Relaxed point defects in GeCu2S2Se (Cc)

Each is one defect in a periodic cell, named by the atoms that it adds and removes. Nearby atoms may have rearranged, and its site needn't be the most stable one. Unless it was free, the lattice is the bulk crystal's, which may come from another functional.

One S vacancy (Cu16Ge8S15Se8, charge -2), loosely relaxed in r2SCAN+rVV10:
47
Lattice="5.3604 -5.6724 -6.2168 5.3604 5.6724 -6.2168 7.6472 -5.6724 6.1831" pbc="T T T"
Cu 10.066 -0.343 -11.636
S 12.9 -2.823 -9.339
S 9.65 -0.884 -9.349
Ge 11.794 -0.979 -8.7
Cu 8.582 -2.737 -8.508
Cu 8.699 0.935 -8.397
S 11.837 -4.72 -6.231
S 8.443 -3.005 -6.249
S 15.223 -2.939 -6.157
Se 5.344 -1.397 -6.154
Se 11.839 -1.041 -6.225
S 8.513 0.952 -6.135
S 5.343 3.316 -6.142
Ge 6.639 -4.559 -5.775
Ge 10.693 1.053 -5.589
Ge 13.946 -4.655 -5.505
Cu 7.474 2.846 -5.471
Cu 10.565 -3.02 -5.429
Cu 7.692 -1.038 -5.446
Se 7.547 -4.691 -3.275
Se 4.354 0.985 -3.25
S 10.794 -6.671 -3.104
S 4.308 -2.903 -3.111
S 10.806 -2.845 -3.146
S 7.548 -0.967 -3.107
Se 10.835 1.005 -3.086
Se 14.008 -4.706 -3.006
Ge 12.91 -6.834 -2.353
Ge 9.668 -1.059 -2.445
Ge 3.262 -1.012 -2.447
Cu 9.867 -4.744 -2.346
Cu 6.44 -2.782 -2.296
Cu 6.609 0.937 -2.317
Cu 9.611 -8.384 -2.2
Cu 12.888 -2.665 -2.203
S 9.688 -4.702 -0.076
Se 3.222 -0.846 -0.053
S 6.455 -2.797 -0.024
Se 9.863 -0.948 0.044
Ge 12.032 -4.518 0.268
Cu 8.927 -6.653 0.741
Cu 8.6 -2.926 0.75
Cu 12.082 -9.124 0.757
Cu 5.516 -0.923 0.811
S 8.749 -6.682 3.04
S 8.74 -2.862 3.031
Cu 7.83 -4.776 3.629

One Se vacancy (Cu16Ge8S16Se7, charge -2), loosely relaxed in r2SCAN+rVV10:
47
Lattice="5.3604 -5.6724 -6.2168 5.3604 5.6724 -6.2168 7.6472 -5.6724 6.1831" pbc="T T T"
S 9.599 -0.918 -9.326
Ge 11.742 -1.038 -8.724
Cu 8.419 -2.685 -8.557
Cu 8.683 1.007 -8.576
S 8.528 -2.784 -6.284
S 15.059 -2.809 -6.255
Se 11.877 -0.98 -6.253
S 8.536 0.989 -6.266
S 11.802 -4.678 -6.233
Ge 7.44 -4.618 -5.601
Ge 10.692 1.076 -5.624
Ge 13.927 -4.62 -5.521
Cu 10.643 -2.898 -5.418
Cu 7.38 2.755 -5.45
Cu 7.986 -0.915 -5.28
S 10.833 -6.653 -3.177
Se 7.594 -4.672 -3.15
S 10.786 -2.851 -3.151
Se 10.801 1.04 -3.154
S 7.512 2.832 -3.158
Se 14.009 -4.746 -3.121
S 4.3 -2.77 -3.137
S 7.504 -0.908 -3.103
Se 4.279 1.061 -3.085
Ge 9.668 -1.033 -2.499
Ge 3.149 -0.937 -2.502
Cu 9.624 -8.329 -2.316
Cu 9.943 -4.784 -2.322
Cu 6.419 -2.727 -2.333
Cu 12.908 -2.746 -2.291
Cu 6.563 0.972 -2.287
Ge 12.885 -6.926 -2.058
S 12.96 -10.396 -0.089
S 9.846 -4.731 -0.062
S 6.495 -2.825 -0.075
S 12.913 -2.851 -0.03
Se 3.259 -0.984 -0.034
Se 9.73 -0.996 -0.047
Ge 12.137 -5.01 0.472
Cu 8.644 -3.009 0.688
Cu 8.872 -6.544 0.798
Cu 5.615 -0.942 0.79
Cu 12.032 -0.949 0.802
Cu 11.661 -8.923 0.914
S 8.666 -2.841 2.928
S 8.653 -6.633 3.067
Cu 7.789 -4.679 3.849

One Cu vacancy (Cu15Ge8S16Se8, charge -1), loosely relaxed in r2SCAN+rVV10:
47
Lattice="5.3604 -5.6724 -6.2168 5.3604 5.6724 -6.2168 7.6472 -5.6724 6.1831" pbc="T T T"
S 9.628 -0.944 -9.323
Ge 11.78 -1.019 -8.713
Cu 8.491 -2.724 -8.52
Cu 8.775 0.987 -8.506
S 8.581 -2.828 -6.252
S 11.828 -4.733 -6.236
Se 5.37 -1.005 -6.222
Se 11.872 -1.002 -6.241
S 8.583 0.938 -6.214
Ge 13.968 -4.627 -5.614
Ge 10.731 1.083 -5.601
Ge 7.461 -4.625 -5.545
Cu 10.688 -2.961 -5.426
Cu 7.452 2.723 -5.421
Cu 7.705 -0.946 -5.339
S 10.786 -2.847 -3.151
S 10.752 -6.619 -3.148
Se 14.088 -4.675 -3.146
Se 7.477 -4.588 -3.11
S 4.367 -2.815 -3.081
S 7.493 -1.062 -3.082
Se 4.307 0.989 -3.118
Se 10.82 0.986 -3.136
S 7.527 2.815 -3.14
Ge 12.89 -6.712 -2.5
Ge 3.155 -1.092 -2.494
Ge 9.611 -1.05 -2.524
Cu 9.792 -4.73 -2.367
Cu 9.636 -8.399 -2.319
Cu 12.891 -2.727 -2.327
Cu 6.667 0.886 -2.311
S 9.714 -4.707 -0.056
S 6.486 -2.857 -0.124
S 12.984 -2.823 -0.056
S 12.976 -10.38 -0.034
S 9.75 -8.495 -0.041
Se 3.262 -0.988 -0.021
Se 9.777 -0.998 -0.045
Ge 11.843 -4.626 0.601
Cu 8.844 -6.602 0.793
Cu 8.553 -2.944 0.776
Cu 5.628 -1.001 0.789
Cu 12.1 -0.932 0.8
Cu 11.84 -8.635 0.855
S 8.656 -6.618 3.073
S 8.667 -2.839 3.053
Cu 7.778 -4.725 3.909

One Ge vacancy (Cu16Ge7S16Se8, charge -4), loosely relaxed in r2SCAN+rVV10:
47
Lattice="5.3604 -5.6724 -6.2168 5.3604 5.6724 -6.2168 7.6472 -5.6724 6.1831" pbc="T T T"
S 9.66 -0.959 -9.296
Ge 11.844 -0.916 -8.707
Cu 8.76 0.956 -8.478
Cu 8.539 -2.678 -8.332
S 15.041 -2.811 -6.287
S 11.779 -4.696 -6.221
Se 5.373 -1.092 -6.223
Se 11.882 -0.995 -6.204
S 8.517 0.977 -6.213
S 5.331 2.928 -6.182
S 8.523 -2.99 -6.144
Ge 13.925 -4.63 -5.639
Ge 10.669 1.043 -5.623
Cu 7.511 2.864 -5.455
Cu 10.61 -2.909 -5.443
Cu 7.779 -1.037 -5.439
Se 7.573 -4.724 -3.339
S 10.778 -6.633 -3.166
S 4.301 -2.854 -3.165
Se 10.879 0.965 -3.156
Se 14.048 -4.683 -3.149
S 10.8 -2.862 -3.125
S 7.491 -0.958 -3.134
Se 4.279 1.005 -3.121
S 7.517 2.846 -3.138
Ge 12.911 -6.78 -2.498
Ge 9.634 -1.063 -2.515
Cu 9.653 -8.436 -2.358
Cu 9.764 -4.755 -2.354
Cu 6.453 -2.852 -2.35
Cu 12.91 -2.693 -2.274
Ge 3.202 -1.096 -2.303
Cu 6.606 0.95 -2.294
S 9.75 -4.718 -0.056
S 6.47 -2.829 -0.057
S 13.013 -10.379 -0.043
Se 9.751 -1.022 -0.045
Se 3.182 -0.789 -0.008
Ge 11.915 -4.637 0.593
Cu 11.803 -8.729 0.736
Cu 5.467 -0.961 0.722
Cu 8.857 -6.582 0.811
Cu 8.58 -2.965 0.78
Cu 12.103 -0.82 0.824
S 8.734 -2.873 3.045
S 8.731 -6.635 3.079
Cu 7.848 -4.741 3.983

One Ge vacancy (Cu16Ge7S16Se8, charge -3, atomic moments summing to 0.9 μB), loosely relaxed in r2SCAN+rVV10:
47
Lattice="5.3604 -5.6724 -6.2168 5.3604 5.6724 -6.2168 7.6472 -5.6724 6.1831" pbc="T T T"
S 9.659 -0.962 -9.305
Ge 11.845 -0.914 -8.724
Cu 8.764 0.955 -8.48
Cu 8.534 -2.672 -8.32
S 15.072 -2.82 -6.264
S 11.789 -4.701 -6.226
Se 5.377 -1.06 -6.226
Se 11.887 -0.996 -6.222
S 8.548 0.978 -6.207
S 8.499 -2.987 -6.132
Ge 13.931 -4.635 -5.625
Ge 10.694 1.042 -5.619
Cu 10.602 -2.912 -5.476
Cu 7.506 2.851 -5.455
Cu 7.766 -1.028 -5.435
Se 7.565 -4.715 -3.338
S 10.775 -6.628 -3.164
S 10.781 -2.868 -3.16
S 4.31 -2.848 -3.15
Se 14.064 -4.689 -3.144
S 7.51 -0.955 -3.127
Se 4.285 1.008 -3.119
Se 10.853 0.986 -3.139
S 7.518 2.846 -3.139
Ge 12.905 -6.77 -2.5
Ge 9.646 -1.066 -2.502
Cu 9.764 -4.748 -2.357
Cu 9.634 -8.404 -2.328
Cu 6.46 -2.838 -2.338
Cu 12.885 -2.717 -2.298
Ge 3.194 -1.088 -2.313
Cu 6.605 0.949 -2.297
S 13.026 -10.379 -0.06
S 9.739 -4.72 -0.062
S 6.481 -2.824 -0.05
S 12.98 -2.764 -0.02
Se 9.76 -1.021 -0.026
Se 3.184 -0.799 -0.013
Ge 11.895 -4.631 0.601
Cu 5.468 -0.961 0.726
Cu 11.825 -8.755 0.752
Cu 8.855 -6.594 0.805
Cu 8.58 -2.973 0.8
Cu 12.107 -0.814 0.809
S 8.718 -6.653 3.072
S 8.736 -2.873 3.067
Cu 7.816 -4.758 3.95

One interstitial S atom (Cu16Ge8S17Se8, charge -2), loosely relaxed in r2SCAN+rVV10:
49
Lattice="5.3604 -5.6724 -6.2168 5.3604 5.6724 -6.2168 7.6472 -5.6724 6.1831" pbc="T T T"
S 9.714 -0.842 -9.203
Ge 11.881 -1.036 -8.625
Cu 8.564 -2.648 -8.501
Cu 9.299 1.085 -8.175
S 7.695 0.921 -6.564
S 11.712 -4.592 -6.329
S 15.071 -2.909 -6.318
Se 12.124 -0.97 -6.296
S 5.382 -4.731 -6.234
S 8.561 -2.798 -6.232
Ge 7.512 -4.631 -5.564
Ge 13.8 -4.595 -5.588
Cu 7.188 2.801 -5.465
Cu 10.695 -2.792 -5.418
Cu 7.432 -1.006 -5.439
Cu 17.355 -6.427 -5.277
Ge 9.912 0.042 -5.301
S 7.597 2.88 -3.259
S 10.78 -6.595 -3.17
Se 14.095 -4.647 -3.167
S 4.414 -2.766 -3.209
S 14.082 -8.487 -3.068
Se 7.61 -4.62 -3.122
S 10.773 -2.783 -3.127
S 7.624 -0.79 -3.147
Se 4.324 1.068 -3.142
Se 10.959 0.987 -3.009
Ge 12.904 -6.67 -2.483
Ge 3.227 -1.032 -2.479
Cu 9.696 -8.43 -2.393
Cu 6.567 -2.556 -2.389
Ge 9.74 -0.933 -2.362
Cu 6.643 1.057 -2.354
Cu 9.908 -4.701 -2.294
Cu 12.889 -2.728 -2.33
S 4.886 -3.634 -0.074
S 6.738 -2.606 -0.124
Se 12.772 -6.772 -0.04
S 9.707 -4.73 -0.016
S 12.733 -2.641 -0.046
Se 3.254 -1.005 -0.002
Se 9.701 -0.967 0.075
Ge 11.832 -4.581 0.577
Cu 11.736 -8.813 0.792
Cu 9.019 -6.678 0.837
Cu 5.669 -0.824 0.809
Cu 8.67 -3.001 0.921
S 8.738 -6.65 3.082
Cu 7.885 -4.759 3.919

One interstitial S atom (Cu16Ge8S17Se8, charge -1, atomic moments summing to 0.8 μB), loosely relaxed in r2SCAN+rVV10:
49
Lattice="5.3604 -5.6724 -6.2168 5.3604 5.6724 -6.2168 7.6472 -5.6724 6.1831" pbc="T T T"
S 9.693 -0.852 -9.21
Ge 11.857 -1.035 -8.631
Cu 8.555 -2.664 -8.499
Cu 9.212 1.097 -8.211
S 7.709 0.982 -6.543
S 11.726 -4.617 -6.324
S 15.05 -2.894 -6.334
Se 12.077 -0.987 -6.273
S 8.564 -2.801 -6.238
Ge 7.485 -4.617 -5.562
Ge 13.817 -4.607 -5.606
Cu 7.172 2.867 -5.46
Cu 10.695 -2.829 -5.42
Cu 7.585 -0.932 -5.388
Cu 17.365 -6.439 -5.284
Ge 9.956 0.1 -5.299
S 10.794 -6.606 -3.155
Se 14.101 -4.655 -3.195
S 4.403 -2.748 -3.221
S 7.589 2.878 -3.245
S 14.081 -8.507 -3.086
Se 7.595 -4.618 -3.115
S 10.778 -2.804 -3.143
S 7.631 -0.803 -3.119
Se 4.329 1.059 -3.144
Se 10.942 0.958 -3.021
Ge 12.924 -6.681 -2.489
Ge 3.216 -1.018 -2.473
Cu 9.693 -8.44 -2.396
Cu 6.544 -2.562 -2.374
Cu 9.899 -4.714 -2.307
Cu 12.9 -2.744 -2.338
Ge 9.747 -0.976 -2.338
Cu 6.648 1.049 -2.34
S 4.893 -3.618 -0.121
S 12.729 -2.656 -0.061
S 6.746 -2.602 -0.101
S 12.995 -10.383 -0.038
Se 12.845 -6.76 -0.041
S 9.719 -4.769 -0.033
Se 3.256 -0.981 0.003
Se 9.71 -0.981 0.08
Ge 11.842 -4.603 0.578
Cu 11.728 -8.73 0.765
Cu 5.645 -0.83 0.826
Cu 8.992 -6.692 0.852
Cu 8.689 -3.045 0.907
S 8.726 -6.643 3.093
Cu 7.868 -4.756 3.938

One interstitial Se atom (Cu16Ge8S16Se9, charge -2), loosely relaxed in r2SCAN+rVV10:
49
Lattice="5.3604 -5.6724 -6.2168 5.3604 5.6724 -6.2168 7.6472 -5.6724 6.1831" pbc="T T T"
S 9.692 -0.947 -9.379
Ge 11.856 -0.996 -8.756
Cu 8.771 0.95 -8.61
Cu 8.614 -2.686 -8.45
S 8.483 0.951 -6.364
S 14.954 -2.738 -6.316
Se 11.861 -1.007 -6.278
Se 6.577 -5.644 -6.217
S 11.824 -4.712 -6.24
S 8.784 -2.818 -6.23
Ge 13.956 -4.618 -5.669
Ge 10.579 0.981 -5.658
Cu 7.472 2.729 -5.452
Cu 7.777 -0.943 -5.417
Cu 10.814 -2.936 -5.326
Ge 6.9 -3.575 -5.091
Se 14.101 -4.688 -3.205
S 4.348 -2.857 -3.214
Se 10.843 0.93 -3.243
S 7.554 2.808 -3.192
S 10.846 -6.699 -3.143
S 10.859 -2.85 -3.098
S 7.527 -0.953 -3.139
Se 4.332 0.967 -3.086
Se 7.777 -4.711 -2.925
Ge 12.98 -6.762 -2.542
Ge 9.654 -1.075 -2.467
Cu 9.667 -8.48 -2.379
Ge 3.244 -1.131 -2.375
Cu 10.083 -4.79 -2.303
Cu 6.438 -2.77 -2.259
Cu 12.964 -2.756 -2.274
Cu 6.64 0.945 -2.296
S 11.995 -10.495 -0.344
Se 13.054 -6.671 -0.101
S 9.809 -4.77 -0.057
S 6.492 -2.94 0.002
S 12.946 -2.847 -0.01
Se 9.431 -1.203 -0.028
Se 3.574 -1.119 -0.045
Cu 11.755 -8.565 0.716
Ge 11.911 -4.675 0.658
Cu 8.772 -6.532 0.809
Cu 11.667 -1.13 0.792
Cu 5.801 -0.983 0.838
Cu 8.504 -3.271 0.921
S 8.75 -6.706 3.046
S 8.796 -2.914 3.123
Cu 7.935 -4.779 3.948

One interstitial Se atom (Cu16Ge8S16Se9, charge -1, atomic moments summing to 0.8 μB), loosely relaxed in r2SCAN+rVV10:
49
Lattice="5.3604 -5.6724 -6.2168 5.3604 5.6724 -6.2168 7.6472 -5.6724 6.1831" pbc="T T T"
S 9.697 -0.948 -9.367
Ge 11.854 -1.017 -8.725
Cu 8.769 0.936 -8.573
Cu 8.576 -2.695 -8.486
S 8.73 -2.836 -6.251
S 14.938 -2.742 -6.3
Se 5.418 -0.988 -6.269
Se 11.847 -1.04 -6.261
S 8.523 0.96 -6.323
Se 6.509 -5.655 -6.237
S 11.842 -4.737 -6.248
Ge 10.629 0.977 -5.674
Ge 13.963 -4.628 -5.643
Cu 7.504 2.777 -5.477
Cu 10.76 -2.993 -5.373
Cu 7.781 -0.937 -5.416
Ge 6.885 -3.564 -5.046
Se 14.108 -4.709 -3.182
S 4.34 -2.867 -3.187
Se 10.807 0.937 -3.248
S 7.551 2.809 -3.2
S 10.832 -6.703 -3.14
S 10.866 -2.871 -3.13
S 7.544 -0.961 -3.13
Se 4.341 0.966 -3.087
Se 7.772 -4.739 -2.921
Ge 12.96 -6.765 -2.535
Ge 9.671 -1.105 -2.476
Cu 9.651 -8.471 -2.362
Ge 3.249 -1.124 -2.381
Cu 10.09 -4.789 -2.296
Cu 6.449 -2.77 -2.267
Cu 12.96 -2.758 -2.297
Cu 6.657 0.941 -2.306
S 11.997 -10.405 -0.356
S 9.801 -4.762 -0.05
S 6.504 -2.929 -0.003
S 12.969 -2.888 -0.025
Se 9.533 -1.184 -0.012
Se 3.549 -1.053 -0.045
Cu 11.749 -8.515 0.743
Ge 11.897 -4.687 0.669
Cu 8.757 -6.523 0.8
Cu 11.843 -1.061 0.757
Cu 5.788 -0.992 0.845
Cu 8.523 -3.229 0.914
S 8.759 -6.712 3.036
S 8.756 -2.926 3.135
Cu 7.818 -4.83 3.898

One interstitial Cu atom (Cu17Ge8S16Se8, charge +1), loosely relaxed in r2SCAN+rVV10:
49
Lattice="5.3604 -5.6724 -6.2168 5.3604 5.6724 -6.2168 7.6472 -5.6724 6.1831" pbc="T T T"
S 12.844 -2.777 -9.338
S 9.573 -0.958 -9.331
Ge 11.697 -0.975 -8.678
Cu 8.686 0.956 -8.63
Cu 8.47 -2.737 -8.501
S 8.612 0.974 -6.297
S 11.83 -4.711 -6.25
S 8.599 -2.828 -6.244
Se 5.375 -0.998 -6.219
Se 11.892 -1.014 -6.235
Ge 7.459 -4.617 -5.57
Ge 13.963 -4.614 -5.609
Cu 10.701 -2.954 -5.423
Cu 7.694 -0.943 -5.429
Cu 7.441 2.748 -5.431
Cu 8.504 0.95 -3.945
Se 14.035 -4.674 -3.157
S 10.798 -2.916 -3.155
S 10.758 -6.663 -3.13
Se 7.57 -4.656 -3.113
S 4.269 -2.834 -3.146
S 7.536 -1.02 -3.087
Se 4.303 0.998 -3.114
Se 10.893 0.955 -3.148
Ge 12.895 -6.73 -2.499
Ge 3.132 -1.044 -2.467
Ge 9.708 -1.132 -2.437
Cu 9.634 -8.467 -2.349
Cu 9.884 -4.778 -2.291
Cu 6.328 -2.779 -2.268
Cu 12.886 -2.726 -2.313
Cu 6.6 0.931 -2.299
S 9.735 -8.495 -0.065
S 12.983 -2.823 -0.053
S 12.971 -10.39 -0.005
S 9.717 -4.718 -0.027
S 6.497 -2.766 -0.027
Se 3.272 -0.98 -0.012
Se 9.785 -1 0.002
Ge 5.428 -4.613 0.568
Ge 11.849 -4.625 0.606
Cu 11.832 -8.611 0.767
Cu 8.859 -6.616 0.808
Cu 8.596 -2.945 0.776
Cu 5.585 -0.903 0.827
Cu 12.101 -0.946 0.808
S 8.67 -2.849 3.043
S 8.646 -6.632 3.076
Cu 7.918 -4.722 3.983

One interstitial Ge atom (Cu16Ge9S16Se8, charge +2), loosely relaxed in r2SCAN+rVV10:
49
Lattice="5.3604 -5.6724 -6.2168 5.3604 5.6724 -6.2168 7.6472 -5.6724 6.1831" pbc="T T T"
S 9.592 -0.96 -9.332
Ge 11.735 -1.053 -8.745
Cu 8.698 0.919 -8.533
Cu 8.561 -2.74 -8.443
S 11.796 -4.712 -6.25
Se 11.792 -1.022 -6.299
S 8.438 0.977 -6.287
S 15.103 -2.862 -6.245
S 8.58 -2.792 -6.206
Se 5.346 -1.001 -6.19
S 5.341 -4.689 -6.132
Ge 10.55 1.057 -5.681
Ge 13.912 -4.632 -5.599
Ge 7.485 -4.599 -5.527
Cu 10.683 -2.96 -5.427
Cu 7.654 -0.919 -5.389
Cu 7.4 2.756 -5.399
Se 14.041 -4.66 -3.152
S 10.77 -2.828 -3.164
Se 10.647 1.041 -3.179
S 14.116 -8.367 -3.11
S 10.728 -6.643 -3.117
Se 7.563 -4.675 -3.091
S 4.273 -2.884 -3.117
S 7.467 -0.943 -3.137
Se 4.317 1.005 -3.089
S 7.509 2.822 -3.148
Ge 9.599 -1.048 -2.524
Ge 12.835 -6.64 -2.442
Cu 9.881 -4.72 -2.382
Ge 3.239 -1.07 -2.404
Cu 9.567 -8.353 -2.26
Cu 12.836 -2.768 -2.291
Cu 6.38 -2.719 -2.337
Cu 6.627 0.949 -2.289
S 9.779 -4.76 -0.098
S 6.364 -2.748 -0.084
Se 9.835 -0.917 -0.072
S 12.959 -2.802 -0.044
Se 3.255 -0.991 0.035
Cu 8.59 -2.82 0.374
Ge 11.895 -4.613 0.653
Cu 11.831 -8.594 0.812
Cu 8.85 -6.706 0.829
Cu 5.554 -0.884 0.85
Cu 12.142 -0.934 0.835
Ge 7.802 -4.656 1.717
S 8.706 -6.696 3.212
Cu 8.133 -4.651 4.113

Se in place of one Cu atom (Cu15Ge8S16Se9, charge +1), loosely relaxed in r2SCAN+rVV10:
48
Lattice="5.3604 -5.6724 -6.2168 5.3604 5.6724 -6.2168 7.6472 -5.6724 6.1831" pbc="T T T"
S 9.613 -0.963 -9.346
Ge 11.74 -1.055 -8.705
Cu 8.44 -2.733 -8.599
Cu 8.694 0.945 -8.617
S 8.715 -2.992 -6.374
S 8.64 1.043 -6.339
S 11.856 -4.742 -6.221
Se 11.893 -1.03 -6.249
Ge 7.42 -4.668 -5.595
Ge 13.999 -4.637 -5.615
Cu 10.759 -3.001 -5.39
Cu 7.453 2.727 -5.442
Se 8.142 -0.915 -4.985
S 10.683 -6.629 -3.206
Se 14.026 -4.683 -3.175
S 4.237 -2.84 -3.178
Se 4.288 0.989 -3.182
S 7.524 2.83 -3.166
Se 7.551 -4.682 -3.144
S 10.779 -2.878 -3.135
Se 10.809 1.024 -3.131
S 7.452 -0.96 -2.697
Ge 12.801 -6.711 -2.554
Ge 3.104 -1.031 -2.507
Ge 9.711 -1.05 -2.436
Cu 9.618 -8.398 -2.314
Cu 9.861 -4.75 -2.311
Cu 6.285 -2.831 -2.274
Cu 12.884 -2.729 -2.327
Cu 6.558 1.039 -2.261
Se 12.938 -6.632 -0.161
S 9.729 -8.487 -0.062
S 9.676 -4.704 -0.052
S 12.986 -2.825 -0.068
Se 3.263 -1.004 -0.051
S 12.949 -10.366 -0.049
S 6.518 -2.821 -0.033
Se 9.848 -1 0.029
Ge 11.816 -4.63 0.533
Ge 5.429 -4.628 0.633
Cu 11.839 -8.564 0.721
Cu 8.848 -6.608 0.799
Cu 8.625 -2.915 0.796
Cu 5.568 -0.957 0.76
Cu 12.144 -0.933 0.805
S 8.62 -6.623 3.058
S 8.615 -2.834 3.051
Cu 7.758 -4.73 3.905

Cu in place of one S atom (Cu17Ge8S15Se8, charge +1), loosely relaxed in r2SCAN+rVV10:
48
Lattice="5.3604 -5.6724 -6.2168 5.3604 5.6724 -6.2168 7.6472 -5.6724 6.1831" pbc="T T T"
S 9.675 -0.914 -9.273
Ge 11.843 -1.021 -8.7
Cu 8.542 -2.697 -8.463
Cu 8.764 0.97 -8.462
S 15.165 -2.902 -6.317
S 5.403 2.799 -6.259
S 11.825 -4.698 -6.245
S 8.504 -2.932 -6.225
Se 5.47 -0.961 -6.234
Se 11.909 -1.042 -6.235
S 8.658 0.953 -6.194
Ge 7.045 -4.635 -5.754
Ge 13.95 -4.637 -5.565
Cu 10.629 -2.978 -5.414
Cu 7.814 -0.972 -5.381
Cu 7.523 2.746 -5.438
Se 7.559 -4.68 -3.24
S 7.553 2.816 -3.161
S 10.775 -6.612 -3.138
Se 14.109 -4.683 -3.123
S 10.805 -2.867 -3.149
S 4.344 -2.838 -3.073
S 7.559 -0.944 -3.114
Se 4.334 1.017 -3.125
Se 10.873 1.016 -3.108
Ge 12.905 -6.719 -2.5
Ge 9.694 -1.053 -2.522
Cu 9.64 -8.379 -2.36
Ge 3.197 -1.027 -2.412
Cu 9.861 -4.727 -2.314
Cu 6.484 -2.753 -2.298
Cu 12.897 -2.739 -2.334
Cu 6.655 0.943 -2.298
Cu 12.398 -10.394 -0.22
S 9.71 -4.735 -0.041
S 6.524 -2.767 -0.038
Se 9.841 -0.955 -0.038
Se 3.215 -0.909 -0.01
Ge 5.448 -4.612 0.599
Ge 11.853 -4.64 0.604
Cu 8.902 -6.685 0.775
Cu 8.623 -2.935 0.788
Cu 5.574 -0.908 0.809
Cu 11.693 -8.262 0.932
Cu 11.967 -1.242 0.961
S 8.712 -6.674 3.07
S 8.737 -2.827 3.065
Cu 7.822 -4.746 3.621

Cu in place of one S atom (Cu17Ge8S15Se8, charge -1), loosely relaxed in r2SCAN+rVV10:
48
Lattice="5.3604 -5.6724 -6.2168 5.3604 5.6724 -6.2168 7.6472 -5.6724 6.1831" pbc="T T T"
Cu 10.137 -0.345 -11.641
S 9.672 -0.872 -9.36
Ge 11.791 -1.016 -8.675
Cu 8.6 -2.741 -8.504
Cu 8.678 0.887 -8.377
S 14.924 -2.869 -6.283
S 11.802 -4.788 -6.24
S 8.557 -3.066 -6.239
Se 5.378 -1.568 -6.219
Se 11.842 -1.036 -6.214
S 5.322 3.276 -6.166
S 8.479 0.876 -6.121
Ge 7.075 -4.817 -5.672
Ge 10.669 1.028 -5.613
Ge 13.89 -4.694 -5.51
Cu 7.408 2.736 -5.454
Cu 10.657 -3.036 -5.431
Cu 7.715 -1.141 -5.415
Se 7.613 -4.716 -3.197
S 10.837 -2.856 -3.154
Se 4.365 0.976 -3.218
S 10.807 -6.681 -3.106
S 7.578 -0.977 -3.104
Se 10.843 1.002 -3.103
S 7.498 2.813 -3.137
Se 14.019 -4.731 -3.015
S 4.307 -2.887 -2.954
Ge 12.923 -6.864 -2.396
Ge 9.703 -1.078 -2.439
Ge 3.248 -0.965 -2.417
Cu 9.593 -8.404 -2.346
Cu 9.93 -4.746 -2.33
Cu 6.486 -2.783 -2.311
Cu 6.604 0.9 -2.304
Cu 12.903 -2.708 -2.216
Cu 12.813 -9.61 -0.474
S 9.743 -4.68 -0.075
S 6.479 -2.841 -0.037
Se 3.283 -0.996 0.008
Se 9.914 -0.911 0.038
Ge 12.098 -4.548 0.276
Cu 8.648 -2.892 0.711
Cu 8.916 -6.563 0.791
Cu 5.585 -0.988 0.846
Cu 11.349 -8.505 1.147
S 8.796 -2.865 2.979
S 8.753 -6.709 3.063
Cu 7.827 -4.774 3.444

Cu in place of one S atom (Cu17Ge8S15Se8, charge -3), loosely relaxed in r2SCAN+rVV10:
48
Lattice="5.3604 -5.6724 -6.2168 5.3604 5.6724 -6.2168 7.6472 -5.6724 6.1831" pbc="T T T"
S 9.701 -0.851 -9.356
Ge 11.834 -1.004 -8.673
Cu 8.692 0.999 -8.555
Cu 8.697 -2.726 -8.51
S 8.209 0.904 -6.37
S 11.664 -4.812 -6.282
S 8.565 -2.968 -6.252
Se 11.772 -0.972 -6.287
S 14.802 -2.838 -6.141
Ge 7.081 -4.704 -5.763
Ge 13.735 -4.706 -5.561
Cu 7.566 -1.083 -5.49
Cu 7.323 2.781 -5.49
Cu 17.417 -6.128 -5.418
Cu 10.67 -2.964 -5.442
Ge 10.333 1.002 -5.347
Se 7.615 -4.698 -3.273
Se 4.385 0.984 -3.272
S 10.846 -2.776 -3.172
S 7.563 2.832 -3.19
S 10.794 -6.677 -3.11
Se 13.973 -4.742 -3.096
S 7.694 -0.902 -3.144
S 4.428 -2.825 -3.001
Ge 3.283 -0.961 -2.452
Ge 12.908 -6.874 -2.359
Cu 9.938 -4.696 -2.398
Ge 9.813 -0.945 -2.367
Se 11.143 1.104 -2.376
Cu 6.608 -2.708 -2.309
Cu 6.642 0.93 -2.333
Cu 9.586 -8.377 -2.208
Cu 12.921 -2.721 -2.238
Cu 12.689 -9.87 -0.585
S 9.734 -4.682 -0.128
S 6.347 -2.965 -0.061
Se 12.889 -7.426 -0.048
S 12.864 -2.386 -0.014
Se 3.235 -0.969 -0.03
Se 9.663 -1.034 0.099
Ge 12.1 -4.591 0.194
Cu 8.731 -6.45 0.793
Cu 8.459 -3.066 0.759
Cu 5.543 -1.081 0.842
Cu 11.261 -8.946 1.221
S 8.897 -2.761 2.96
S 8.791 -6.725 3.051
Cu 8.02 -4.716 3.194
